Relaxed surfaces of LaBO3 (R-3c)

Miller indices refer to the conventional cell with roughly a = 5.2 Å, c = 17.6 Å. A slab's termination, or an adsorbate's site, needn't be the most stable one. Unless it was free, the lattice is the bulk crystal's, which may come from another functional.

A (10-14) slab (8 B, 8 La and 24 O atoms), relaxed in r2SCAN with the first 20 atoms held:
40
Lattice="5.1611 0 0 0 8.509 0 0 0 26.9159" pbc="T T F"
O 1.891 3.539 11.01
O 3.27 7.793 11.01
O 1.201 0.121 11.863
B 2.581 0.121 11.863
La 0 2.248 11.863
B 2.581 4.375 11.863
O 3.96 4.375 11.863
La 0 6.503 11.863
O 3.27 0.957 12.715
O 1.891 5.212 12.715
O 0.69 2.415 14.201
O 4.472 6.669 14.201
La 2.581 1.124 15.053
B 0 3.251 15.053
O 3.782 3.251 15.053
La 2.581 5.379 15.053
B 0 7.506 15.053
O 1.379 7.506 15.053
O 0.69 4.088 15.906
O 4.472 8.342 15.906
O 4.061 0.545 8.06
O 1.1 4.8 8.06
O 1.267 0.95 8.51
O 3.894 5.205 8.51
B 5.083 1.205 8.674
La 2.517 3.11 8.726
B 0.078 5.46 8.674
La 2.644 7.364 8.726
O 4.736 2.281 9.515
O 0.425 6.536 9.515
O 2.155 1.091 17.401
O 3.006 5.345 17.401
La 5.098 0.262 18.19
B 2.503 2.167 18.242
La 0.063 4.517 18.19
B 2.658 6.422 18.242
O 3.848 2.422 18.406
O 1.313 6.677 18.406
O 1.481 2.827 18.856
O 3.68 7.082 18.856

A (10-11) slab (12 B, 12 La and 36 O atoms), relaxed in r2SCAN with the first 26 atoms held:
60
Lattice="5.1611 0 0 0 12.5071 0 0 0 28.8123" pbc="T T F"
La 0 3.659 12.236
O 3.27 5.204 12.161
La 2.581 9.913 12.236
O 0.69 11.458 12.161
O 1.891 2.114 12.31
O 4.472 8.368 12.31
O 1.201 5.489 13.321
B 2.581 5.489 13.321
B 0 11.742 13.321
O 3.782 11.742 13.321
O 4.472 2.61 14.331
O 1.891 8.863 14.331
La 2.581 1.065 14.406
La 0 7.318 14.406
O 3.27 5.773 14.481
O 0.69 12.027 14.481
B 0 2.894 15.491
O 1.379 2.894 15.491
B 2.581 9.148 15.491
O 3.96 9.148 15.491
O 3.27 0.016 16.502
O 0.69 6.269 16.502
La 2.581 4.724 16.577
La 0 10.978 16.577
O 4.472 3.179 16.651
O 1.891 9.433 16.651
O 2.915 9.336 8.002
La 0.097 8.696 8.259
O 3.906 5.36 8.434
O 0.857 6.476 8.361
B 5.151 5.512 8.914
B 2.562 10.243 8.966
O 1.23 10.669 9.019
O 3.462 10.666 9.942
La 2.524 6.121 10.028
O 0.422 4.862 10.087
O 4.242 7.817 10.078
La 5.133 12.463 10.134
O 2.011 1.026 10.165
O 1.267 8.249 10.9
B 5.076 8.123 11.117
B 2.613 1.648 11.207
O 4.002 1.779 11.245
O 1.159 0.351 17.567
B 2.548 0.482 17.605
B 0.085 6.514 17.696
O 3.894 6.388 17.912
O 3.15 1.104 18.648
La 0.029 2.174 18.678
O 0.919 6.82 18.734
O 4.739 9.775 18.725
La 2.637 8.516 18.784
O 1.7 3.971 18.87
O 3.931 3.967 19.793
B 2.599 4.393 19.846
B 0.01 9.125 19.898
O 1.255 9.277 20.378
O 4.304 8.161 20.451
La 5.064 5.941 20.553
O 2.246 5.301 20.81

A (10-17) slab (20 B, 20 La and 60 O atoms), relaxed in r2SCAN with the first 34 atoms held:
100
Lattice="10.3222 0 0 -2.5806 12.0688 0 0 0 26.964" pbc="T T F"
O 1.201 6.636 11.795
B 2.581 6.636 11.795
O 6.363 6.636 11.795
B 7.742 6.636 11.795
O 1.891 1.501 12.319
O 7.052 1.501 12.319
La 0 4.585 12.357
La 5.161 4.585 12.357
O 3.27 7.668 12.396
O 8.431 7.668 12.396
B 2.581 2.533 12.92
O 3.96 2.533 12.92
B 7.742 2.533 12.92
O 9.121 2.533 12.92
O 0.69 9.467 13.443
O 5.851 9.467 13.443
La 0 0.481 13.482
La 5.161 0.481 13.482
O 1.891 3.565 13.521
O 7.052 3.565 13.521
O -1.379 10.499 14.044
B 0 10.499 14.044
O 3.782 10.499 14.044
B 5.161 10.499 14.044
O -0.69 5.363 14.568
O 4.472 5.363 14.568
La 2.581 8.447 14.607
La 7.742 8.447 14.607
O 0.69 11.531 14.645
O 5.851 11.531 14.645
B 0 6.395 15.169
O 1.379 6.395 15.169
B 5.161 6.395 15.169
O 6.54 6.395 15.169
O 3.928 5.978 7.962
O 1.355 5.803 8.084
O -1.025 5.639 8.185
La 2.438 7.835 8.238
O 6.266 6.188 8.501
B 0.1 6.295 8.453
B 5.025 6.651 8.49
O 1.19 2.078 8.897
O 0.204 7.568 9.039
O 4.638 7.901 9.033
O 6.438 1.987 9.132
La 2.81 4.207 9.14
La 7.647 4.53 9.138
O 4.01 1.969 9.326
B 5.251 2.518 9.529
O 9.201 2.516 9.537
B 0.215 2.804 9.539
O 2.144 9.462 10.036
O 5.264 3.79 10.111
O 6.525 10.336 10.122
La 2.345 0.528 10.221
La 7.93 0.592 10.225
O -1.352 10.393 10.241
O 0.699 3.896 10.255
B 7.71 10.863 10.497
B 2.518 10.594 10.756
O 3.845 10.898 10.926
O 3.253 5.609 11.147
O 10.224 0.04 11.154
O 8.385 5.549 11.234
La 0.033 8.657 11.183
La 5.135 8.697 11.182
O 1.543 11.384 11.339
O 1.038 1.648 15.625
O 4.518 7.483 15.73
O 5.26 0.923 15.81
La 7.768 4.335 15.782
La 2.548 4.375 15.781
O -0.672 7.422 15.817
O 9.058 2.134 16.038
B 0.062 2.438 16.208
B 5.193 2.169 16.467
La 2.816 0.435 16.743
La 7.554 0.371 16.739
O 3.932 2.639 16.723
O 1.881 9.136 16.709
O 6.377 2.695 16.842
O 0.436 3.569 16.928
O 7.639 9.242 16.853
B 2.366 10.228 17.425
O 3.702 10.516 17.427
B 7.652 10.513 17.435
O -1.43 11.062 17.638
La 5.256 8.502 17.825
La -0.229 8.825 17.824
O 6.465 11.045 17.832
O 8.264 5.131 17.931
O 2.377 5.463 17.925
O 1.391 10.953 18.067
B 7.878 6.381 18.474
B 2.481 6.736 18.511
O 6.637 6.844 18.463
La 0.143 5.197 18.726
O 3.605 7.392 18.779
O 1.225 7.228 18.879
O -1.347 7.054 19.002
